Relaxed point defects in Ni3Ge (P63/mmc)

Each is one defect in a periodic cell, named by the atoms that it adds and removes. Nearby atoms may have rearranged, and its site needn't be the most stable one. Unless it was free, the lattice is the bulk crystal's, which may come from another functional.

One Ni vacancy (Ge16Ni47), relaxed in r2SCAN:
63
Lattice="-2.5112 4.3495 -8.0806 2.5112 -4.3495 -8.0806 -5.0224 -8.699 0" pbc="T T T"
Ge -2.508 -7.23 -13.151
Ni -3.744 -5.107 -13.185
Ni -1.276 -5.106 -13.183
Ni -3.773 -9.408 -13.144
Ni -5.023 -7.252 -13.134
Ni -2.513 -2.93 -13.146
Ge 0 -2.901 -13.133
Ni -1.252 -0.729 -13.133
Ni -3.769 -7.98 -11.118
Ge -5.02 -5.795 -11.115
Ni -2.515 -5.795 -11.123
Ni -3.765 -3.634 -11.129
Ni -1.263 -3.637 -11.129
Ge -2.514 -1.452 -11.106
Ni 0.002 -1.447 -11.113
Ni -1.249 0.719 -11.118
Ni -2.511 -11.602 -9.087
Ni -3.767 -9.415 -9.091
Ni -0.001 -7.279 -9.076
Ni -5.021 -7.246 -9.097
Ge -2.512 -7.249 -9.089
Ni -6.285 -5.059 -9.078
Ni -3.762 -5.055 -9.087
Ni -1.26 -5.078 -9.098
Ni 1.259 -5.079 -9.088
Ge -5.019 -2.881 -9.071
Ni -2.51 -2.905 -9.097
Ge -0.003 -2.899 -9.092
Ni -1.255 -0.715 -9.092
Ge -2.511 1.448 -9.089
Ni -1.233 -9.456 -9.037
Ni -3.787 -0.756 -9.038
Ge -2.496 -10.138 -7.071
Ni -3.774 -7.965 -7.071
Ni -1.25 -7.993 -7.071
Ge -5.022 -5.785 -7.071
Ni -2.513 -5.78 -7.071
Ge -0.002 -5.802 -7.071
Ni -6.272 -3.58 -7.071
Ni -3.771 -3.576 -7.071
Ni -1.261 -3.624 -7.071
Ni 1.259 -3.623 -7.071
Ge -2.526 -1.442 -7.071
Ni -0.002 -1.436 -7.071
Ni -3.777 0.705 -7.071
Ni -1.249 0.735 -7.071
Ni -2.512 2.913 -7.071
Ge -2.512 -7.249 -5.052
Ni -3.762 -5.055 -5.054
Ni -3.767 -9.415 -5.05
Ni -5.021 -7.246 -5.044
Ni -1.26 -5.078 -5.044
Ni -2.51 -2.905 -5.044
Ge -0.003 -2.899 -5.049
Ni -1.255 -0.715 -5.049
Ni -3.769 -7.98 -3.023
Ge -5.02 -5.795 -3.026
Ni -2.515 -5.795 -3.018
Ni -3.765 -3.634 -3.012
Ni -1.263 -3.637 -3.012
Ge -2.514 -1.452 -3.035
Ni 0.002 -1.447 -3.028
Ni -1.249 0.719 -3.023

One Ge vacancy (Ge15Ni48), relaxed in r2SCAN:
63
Lattice="-2.5112 4.3495 -8.0806 2.5112 -4.3495 -8.0806 -5.0224 -8.699 0" pbc="T T T"
Ge -2.547 -7.228 -13.157
Ni -3.773 -9.417 -13.134
Ni -5.021 -7.239 -13.145
Ni -3.774 -5.079 -13.142
Ni -1.266 -5.073 -13.128
Ni -2.515 -2.909 -13.128
Ge -0.001 -2.901 -13.13
Ni -1.251 -0.719 -13.132
Ni -3.778 -7.98 -11.111
Ge -5.02 -5.798 -11.109
Ni -2.516 -5.796 -11.101
Ni -3.766 -3.63 -11.101
Ni -1.256 -3.625 -11.1
Ge -2.513 -1.451 -11.111
Ni 0.004 -1.441 -11.109
Ni -1.246 0.724 -11.113
Ni -2.51 -11.589 -9.077
Ni -3.757 -9.428 -9.077
Ni -1.263 -9.428 -9.08
Ni -5.019 -7.258 -9.087
Ge -2.511 -7.291 -9.064
Ni -0.004 -7.259 -9.094
Ni -6.284 -5.067 -9.087
Ni -3.763 -5.072 -9.083
Ni -1.26 -5.073 -9.085
Ni 1.26 -5.068 -9.09
Ge -5.058 -2.879 -9.064
Ni -2.512 -2.904 -9.085
Ge 0.036 -2.879 -9.061
Ni -3.777 -0.724 -9.094
Ni -1.248 -0.724 -9.09
Ge -2.513 1.449 -9.092
Ni -3.774 -8.006 -7.071
Ni -1.248 -8.005 -7.071
Ge -5.022 -5.799 -7.071
Ni -2.511 -5.8 -7.071
Ge 0 -5.801 -7.071
Ni -6.309 -3.615 -7.071
Ni -3.767 -3.624 -7.071
Ni -1.255 -3.625 -7.071
Ni 1.288 -3.615 -7.071
Ni -5.046 -1.427 -7.071
Ge -2.512 -1.449 -7.071
Ni 0.024 -1.427 -7.071
Ni -3.773 0.722 -7.071
Ni -1.253 0.722 -7.071
Ni -2.512 2.904 -7.071
Ni -3.757 -9.428 -5.065
Ni -5.019 -7.258 -5.054
Ge -2.511 -7.291 -5.077
Ni -3.763 -5.072 -5.058
Ni -1.26 -5.073 -5.056
Ni -2.512 -2.904 -5.056
Ge 0.036 -2.879 -5.08
Ni -1.248 -0.724 -5.051
Ni -3.778 -7.98 -3.03
Ge -5.02 -5.798 -3.032
Ni -2.516 -5.796 -3.041
Ni -3.766 -3.63 -3.041
Ni -1.256 -3.625 -3.041
Ge -2.513 -1.451 -3.03
Ni 0.004 -1.441 -3.032
Ni -1.246 0.724 -3.028
